Relaxed structures from a DFT study of (CH3)3CNH2 adsorbed on Mo(111)

They can include metastable forms and reference structures, such as a clean host or a free molecule. Learned potentials proposed many of the starting structures, and made any amorphous part.

A slab (C4H11Mo84N), relaxed in rev-vdW-DF2 with the first 42 atoms held:
100
Lattice="11.7814 0 0 -5.8907 10.203 0 0 0 27.5" pbc="T T F"
Mo 9.257 0.486 6
Mo 1.683 1.943 6
Mo 5.891 3.401 6
Mo -1.683 4.859 6
Mo 2.525 6.316 6
Mo 6.732 7.774 6
Mo -0.841 9.231 6
Mo 6.732 0.972 6.909
Mo -0.841 2.429 6.909
Mo 3.366 3.887 6.909
Mo 7.574 5.344 6.909
Mo 0 6.802 6.909
Mo 4.208 8.26 6.909
Mo -3.366 9.717 6.909
Mo 0 0 7.818
Mo 4.208 1.458 7.818
Mo 8.415 2.915 7.818
Mo 0.842 4.373 7.818
Mo 5.049 5.83 7.818
Mo -2.525 7.288 7.818
Mo 1.683 8.745 7.818
Mo 9.257 0.486 8.727
Mo 1.683 1.943 8.727
Mo 5.891 3.401 8.727
Mo -1.683 4.859 8.727
Mo 2.525 6.316 8.727
Mo 6.732 7.774 8.727
Mo -0.841 9.231 8.727
Mo 6.732 0.972 9.636
Mo -0.841 2.429 9.636
Mo 3.366 3.887 9.636
Mo 7.574 5.344 9.636
Mo 0 6.802 9.636
Mo 4.208 8.26 9.636
Mo -3.366 9.717 9.636
Mo 0 0 10.545
Mo 4.208 1.458 10.545
Mo 8.415 2.915 10.545
Mo 0.842 4.373 10.545
Mo 5.049 5.83 10.545
Mo -2.525 7.288 10.545
Mo 1.683 8.745 10.545
Mo 9.26 0.482 11.463
Mo 1.684 1.944 11.466
Mo 5.886 3.403 11.463
Mo -1.678 4.863 11.463
Mo 2.526 6.316 11.466
Mo 6.732 7.774 11.467
Mo -0.841 9.233 11.466
Mo 6.734 0.971 12.399
Mo -0.847 2.426 12.399
Mo 3.365 3.884 12.403
Mo 7.573 5.338 12.396
Mo -0.001 6.798 12.402
Mo 4.205 8.255 12.405
Mo -3.368 9.713 12.403
Mo 8.411 2.918 13.239
Mo 11.777 0.002 13.287
Mo 4.207 1.459 13.287
Mo 0.837 4.37 13.288
Mo 5.049 5.83 13.29
Mo -2.535 7.284 13.287
Mo 1.677 8.747 13.287
Mo 9.245 0.495 14.291
Mo 1.681 1.942 14.304
Mo 5.905 3.401 14.296
Mo -1.702 4.846 14.291
Mo 2.519 6.316 14.304
Mo 6.719 7.78 14.308
Mo -0.854 9.226 14.298
Mo 6.734 0.978 15.023
Mo -0.866 2.432 15.023
Mo 3.371 3.883 15.023
Mo 7.577 5.323 15.028
Mo -0.013 6.791 15.019
Mo 4.195 8.268 15.029
Mo -3.368 9.714 15.023
Mo -0.003 0.004 15.733
Mo 4.21 1.451 15.735
Mo 0.836 4.365 15.734
Mo 5.039 5.83 15.738
Mo -2.539 7.283 15.737
Mo 1.661 8.74 15.734
Mo 8.407 2.939 15.816
H 9.262 1.4 17.866
N 8.475 2.061 17.945
H 7.632 1.472 18.011
H -2.02 4.437 18.155
H 7.234 4.403 18.418
H -1.024 3.165 18.905
C -1.931 3.777 19.034
C 8.608 2.897 19.185
C 7.347 3.753 19.301
H 6.446 3.124 19.379
H -1.801 4.404 19.928
H 7.401 4.389 20.196
H 9.644 1.336 20.305
C 8.748 1.97 20.398
H 7.869 1.314 20.497
H 8.842 2.556 21.324

A slab (C4H11Mo84N), relaxed in rev-vdW-DF2 with the first 42 atoms held:
100
Lattice="11.7814 0 0 -5.8907 10.203 0 0 0 27.5" pbc="T T F"
Mo 9.257 0.486 6
Mo 1.683 1.943 6
Mo 5.891 3.401 6
Mo -1.683 4.859 6
Mo 2.525 6.316 6
Mo 6.732 7.774 6
Mo -0.841 9.231 6
Mo 6.732 0.972 6.909
Mo -0.841 2.429 6.909
Mo 3.366 3.887 6.909
Mo 7.574 5.344 6.909
Mo 0 6.802 6.909
Mo 4.208 8.26 6.909
Mo -3.366 9.717 6.909
Mo 0 0 7.818
Mo 4.208 1.458 7.818
Mo 8.415 2.915 7.818
Mo 0.842 4.373 7.818
Mo 5.049 5.83 7.818
Mo -2.525 7.288 7.818
Mo 1.683 8.745 7.818
Mo 9.257 0.486 8.727
Mo 1.683 1.943 8.727
Mo 5.891 3.401 8.727
Mo -1.683 4.859 8.727
Mo 2.525 6.316 8.727
Mo 6.732 7.774 8.727
Mo -0.841 9.231 8.727
Mo 6.732 0.972 9.636
Mo -0.841 2.429 9.636
Mo 3.366 3.887 9.636
Mo 7.574 5.344 9.636
Mo 0 6.802 9.636
Mo 4.208 8.26 9.636
Mo -3.366 9.717 9.636
Mo 0 0 10.545
Mo 4.208 1.458 10.545
Mo 8.415 2.915 10.545
Mo 0.842 4.373 10.545
Mo 5.049 5.83 10.545
Mo -2.525 7.288 10.545
Mo 1.683 8.745 10.545
Mo 9.256 0.486 11.467
Mo 1.684 1.945 11.466
Mo 5.894 3.397 11.463
Mo -1.683 4.859 11.466
Mo 2.52 6.318 11.463
Mo 6.737 7.779 11.462
Mo -0.84 9.232 11.466
Mo 6.73 0.967 12.405
Mo -0.844 2.425 12.403
Mo 3.368 3.886 12.399
Mo 7.568 5.342 12.399
Mo -0.001 6.799 12.403
Mo 4.207 8.254 12.396
Mo -3.367 9.713 12.401
Mo 5.045 5.833 13.238
Mo 4.201 1.459 13.287
Mo 8.41 2.918 13.288
Mo 0.841 4.374 13.287
Mo -2.529 7.286 13.288
Mo 1.683 8.745 13.29
Mo 5.881 10.2 13.287
Mo 9.243 0.492 14.308
Mo 1.67 1.938 14.297
Mo 5.879 3.412 14.293
Mo -1.686 4.858 14.305
Mo 2.538 6.315 14.295
Mo 6.715 7.763 14.29
Mo -0.847 9.231 14.304
Mo 6.719 0.98 15.029
Mo -0.845 2.426 15.023
Mo 3.368 3.892 15.022
Mo 7.547 5.349 15.025
Mo 0.005 6.798 15.023
Mo 4.213 8.237 15.027
Mo -3.379 9.707 15.019
Mo 4.185 1.453 15.734
Mo 8.41 2.92 15.734
Mo 0.843 4.365 15.734
Mo -2.53 7.281 15.734
Mo 1.673 8.745 15.737
Mo 5.876 10.198 15.736
Mo 5.047 5.859 15.816
H 5.752 4.3 17.908
H 4.126 4.473 18.005
N 5.004 5.009 17.955
H 6.425 7.307 18.172
H 3.896 7.43 18.369
H 7.323 5.986 18.961
C 6.451 6.653 19.06
C 5.155 5.852 19.189
H 3.006 6.213 19.32
C 3.946 6.785 19.261
H 6.597 7.283 19.95
H 4.014 7.426 20.152
H 6.063 4.246 20.354
C 5.207 4.935 20.415
H 4.286 4.337 20.498
H 5.312 5.527 21.336

A slab (C4H11Mo84N), relaxed in rev-vdW-DF2 with the first 42 atoms held:
100
Lattice="11.7814 0 0 -5.8907 10.203 0 0 0 27.5" pbc="T T F"
Mo 9.257 0.486 6
Mo 1.683 1.943 6
Mo 5.891 3.401 6
Mo -1.683 4.859 6
Mo 2.525 6.316 6
Mo 6.732 7.774 6
Mo -0.841 9.231 6
Mo 6.732 0.972 6.909
Mo -0.841 2.429 6.909
Mo 3.366 3.887 6.909
Mo 7.574 5.344 6.909
Mo 0 6.802 6.909
Mo 4.208 8.26 6.909
Mo -3.366 9.717 6.909
Mo 0 0 7.818
Mo 4.208 1.458 7.818
Mo 8.415 2.915 7.818
Mo 0.842 4.373 7.818
Mo 5.049 5.83 7.818
Mo -2.525 7.288 7.818
Mo 1.683 8.745 7.818
Mo 9.257 0.486 8.727
Mo 1.683 1.943 8.727
Mo 5.891 3.401 8.727
Mo -1.683 4.859 8.727
Mo 2.525 6.316 8.727
Mo 6.732 7.774 8.727
Mo -0.841 9.231 8.727
Mo 6.732 0.972 9.636
Mo -0.841 2.429 9.636
Mo 3.366 3.887 9.636
Mo 7.574 5.344 9.636
Mo 0 6.802 9.636
Mo 4.208 8.26 9.636
Mo -3.366 9.717 9.636
Mo 0 0 10.545
Mo 4.208 1.458 10.545
Mo 8.415 2.915 10.545
Mo 0.842 4.373 10.545
Mo 5.049 5.83 10.545
Mo -2.525 7.288 10.545
Mo 1.683 8.745 10.545
Mo 9.262 0.491 11.462
Mo 1.684 1.944 11.466
Mo 5.89 3.401 11.467
Mo -1.682 4.86 11.466
Mo 2.528 6.313 11.463
Mo 6.732 7.774 11.466
Mo -0.846 9.233 11.463
Mo 6.732 0.966 12.396
Mo -0.843 2.425 12.401
Mo 3.364 3.882 12.405
Mo 7.571 5.34 12.403
Mo 0.002 6.801 12.399
Mo 4.202 8.257 12.399
Mo -3.368 9.714 12.403
Mo 1.679 8.748 13.239
Mo 4.207 1.457 13.29
Mo 8.405 2.912 13.287
Mo 0.835 4.374 13.286
Mo 5.044 5.834 13.288
Mo -2.526 7.289 13.287
Mo 5.886 10.201 13.288
Mo 9.239 0.475 14.29
Mo 1.677 1.943 14.304
Mo 5.877 3.407 14.308
Mo -1.696 4.853 14.297
Mo 2.512 6.327 14.293
Mo 6.729 7.773 14.305
Mo -0.828 9.23 14.295
Mo 6.737 0.95 15.027
Mo -0.854 2.42 15.019
Mo 3.353 3.895 15.029
Mo 7.57 5.341 15.023
Mo 0.001 6.807 15.021
Mo 4.18 8.264 15.025
Mo -3.361 9.713 15.023
Mo 4.197 1.458 15.738
Mo 8.401 2.91 15.736
Mo 0.819 4.368 15.734
Mo 5.044 5.835 15.735
Mo -2.523 7.28 15.734
Mo 5.885 10.197 15.734
Mo 1.682 8.774 15.815
H 2.366 7.203 17.905
H 0.74 7.38 17.993
N 1.621 7.914 17.95
H 8.931 0.008 18.179
H 6.401 0.13 18.367
H 3.936 8.888 18.966
C 3.064 9.554 19.064
C 1.768 8.753 19.187
H -0.383 9.113 19.312
C 0.558 9.685 19.258
H 3.207 10.181 19.957
H 6.514 0.122 20.15
H 2.671 7.143 20.35
C 1.814 7.832 20.411
H 0.893 7.234 20.489
H 1.917 8.422 21.334

A slab (C4H11Mo84N), relaxed in rev-vdW-DF2 with the first 42 atoms held:
100
Lattice="11.7814 0 0 -5.8907 10.203 0 0 0 27.5" pbc="T T F"
Mo 9.257 0.486 6
Mo 1.683 1.943 6
Mo 5.891 3.401 6
Mo -1.683 4.859 6
Mo 2.525 6.316 6
Mo 6.732 7.774 6
Mo -0.841 9.231 6
Mo 6.732 0.972 6.909
Mo -0.841 2.429 6.909
Mo 3.366 3.887 6.909
Mo 7.574 5.344 6.909
Mo 0 6.802 6.909
Mo 4.208 8.26 6.909
Mo -3.366 9.717 6.909
Mo 0 0 7.818
Mo 4.208 1.458 7.818
Mo 8.415 2.915 7.818
Mo 0.842 4.373 7.818
Mo 5.049 5.83 7.818
Mo -2.525 7.288 7.818
Mo 1.683 8.745 7.818
Mo 9.257 0.486 8.727
Mo 1.683 1.943 8.727
Mo 5.891 3.401 8.727
Mo -1.683 4.859 8.727
Mo 2.525 6.316 8.727
Mo 6.732 7.774 8.727
Mo -0.841 9.231 8.727
Mo 6.732 0.972 9.636
Mo -0.841 2.429 9.636
Mo 3.366 3.887 9.636
Mo 7.574 5.344 9.636
Mo 0 6.802 9.636
Mo 4.208 8.26 9.636
Mo -3.366 9.717 9.636
Mo 0 0 10.545
Mo 4.208 1.458 10.545
Mo 8.415 2.915 10.545
Mo 0.842 4.373 10.545
Mo 5.049 5.83 10.545
Mo -2.525 7.288 10.545
Mo 1.683 8.745 10.545
Mo 9.262 0.491 11.462
Mo 1.684 1.944 11.466
Mo 5.89 3.401 11.467
Mo -1.682 4.86 11.466
Mo 2.528 6.313 11.463
Mo 6.732 7.774 11.466
Mo -0.846 9.233 11.463
Mo 6.732 0.966 12.396
Mo -0.842 2.425 12.401
Mo 3.364 3.882 12.405
Mo 7.572 5.34 12.403
Mo 0.002 6.801 12.399
Mo 4.202 8.257 12.399
Mo -3.368 9.714 12.403
Mo 1.679 8.748 13.238
Mo 4.207 1.457 13.29
Mo 8.405 2.912 13.287
Mo 0.835 4.374 13.287
Mo 5.044 5.834 13.288
Mo -2.525 7.289 13.287
Mo 5.886 10.201 13.288
Mo 9.239 0.475 14.29
Mo 1.677 1.943 14.304
Mo 5.877 3.407 14.308
Mo -1.696 4.853 14.297
Mo 2.513 6.327 14.293
Mo 6.729 7.773 14.305
Mo -0.828 9.23 14.295
Mo 6.737 0.95 15.027
Mo -0.854 2.42 15.019
Mo 3.353 3.896 15.029
Mo 7.57 5.341 15.023
Mo 0.002 6.808 15.022
Mo 4.181 8.264 15.025
Mo -3.36 9.713 15.023
Mo 4.197 1.458 15.737
Mo 8.401 2.91 15.736
Mo 0.819 4.368 15.734
Mo 5.044 5.835 15.735
Mo -2.523 7.28 15.735
Mo 5.885 10.196 15.734
Mo 1.681 8.774 15.816
H 2.403 7.231 17.914
H 0.774 7.374 18.002
N 1.643 7.926 17.956
H 8.911 0.046 18.173
H 6.38 0.125 18.358
H 3.938 8.948 18.972
C 3.054 9.599 19.063
C 1.772 8.775 19.188
H -0.385 9.097 19.306
C 0.545 9.685 19.252
H 9.073 0.032 19.952
H 6.487 0.126 20.142
H 2.703 7.188 20.362
C 1.834 7.862 20.418
H 0.924 7.248 20.498
H 1.924 8.458 21.337

A slab (C4H11Mo84N), relaxed in rev-vdW-DF2 with the first 42 atoms held:
100
Lattice="11.7814 0 0 -5.8907 10.203 0 0 0 27.5" pbc="T T F"
Mo 9.257 0.486 6
Mo 1.683 1.943 6
Mo 5.891 3.401 6
Mo -1.683 4.859 6
Mo 2.525 6.316 6
Mo 6.732 7.774 6
Mo -0.841 9.231 6
Mo 6.732 0.972 6.909
Mo -0.841 2.429 6.909
Mo 3.366 3.887 6.909
Mo 7.574 5.344 6.909
Mo 0 6.802 6.909
Mo 4.208 8.26 6.909
Mo -3.366 9.717 6.909
Mo 0 0 7.818
Mo 4.208 1.458 7.818
Mo 8.415 2.915 7.818
Mo 0.842 4.373 7.818
Mo 5.049 5.83 7.818
Mo -2.525 7.288 7.818
Mo 1.683 8.745 7.818
Mo 9.257 0.486 8.727
Mo 1.683 1.943 8.727
Mo 5.891 3.401 8.727
Mo -1.683 4.859 8.727
Mo 2.525 6.316 8.727
Mo 6.732 7.774 8.727
Mo -0.841 9.231 8.727
Mo 6.732 0.972 9.636
Mo -0.841 2.429 9.636
Mo 3.366 3.887 9.636
Mo 7.574 5.344 9.636
Mo 0 6.802 9.636
Mo 4.208 8.26 9.636
Mo -3.366 9.717 9.636
Mo 0 0 10.545
Mo 4.208 1.458 10.545
Mo 8.415 2.915 10.545
Mo 0.842 4.373 10.545
Mo 5.049 5.83 10.545
Mo -2.525 7.288 10.545
Mo 1.683 8.745 10.545
Mo 9.257 0.487 11.466
Mo 1.678 1.946 11.463
Mo 5.896 3.406 11.462
Mo -1.682 4.859 11.466
Mo 2.524 6.317 11.467
Mo 6.733 7.775 11.466
Mo -0.838 9.228 11.463
Mo 6.726 0.969 12.398
Mo -0.843 2.426 12.403
Mo 3.366 3.881 12.396
Mo 7.573 5.34 12.401
Mo -0.002 6.798 12.405
Mo 4.205 8.255 12.403
Mo -3.365 9.716 12.399
Mo 4.204 1.461 13.239
Mo -0.002 0.001 13.287
Mo 8.411 2.913 13.288
Mo 0.841 4.372 13.29
Mo 5.039 5.827 13.286
Mo -2.531 7.29 13.286
Mo 1.677 8.749 13.288
Mo 9.253 0.485 14.305
Mo 1.696 1.942 14.294
Mo 5.873 3.39 14.29
Mo -1.689 4.858 14.304
Mo 2.511 6.322 14.307
Mo 6.719 7.768 14.296
Mo -0.854 9.242 14.293
Mo 6.704 0.977 15.026
Mo -0.836 2.425 15.023
Mo 3.371 3.864 15.026
Mo 7.561 5.335 15.019
Mo -0.013 6.811 15.029
Mo 4.204 8.256 15.023
Mo -3.365 9.722 15.021
Mo 8.409 2.909 15.735
Mo 0.831 4.373 15.737
Mo 5.034 5.825 15.736
Mo -2.548 7.284 15.734
Mo 1.677 8.75 15.735
Mo 5.892 10.195 15.734
Mo 4.207 1.487 15.816
H -0.983 10.174 17.945
H 3.272 0.069 17.983
N 4.127 0.644 17.959
H 5.415 3.014 18.189
H 2.879 3.005 18.317
H 6.359 1.753 19.02
C 5.451 2.373 19.086
C 4.197 1.505 19.188
C 2.937 2.371 19.217
H 2.027 1.749 19.253
H 5.537 3.02 19.971
H 2.944 3.022 20.103
C 4.261 0.603 20.425
H -0.735 10.164 20.396
H -2.519 10.16 20.488
H 4.308 1.209 21.342
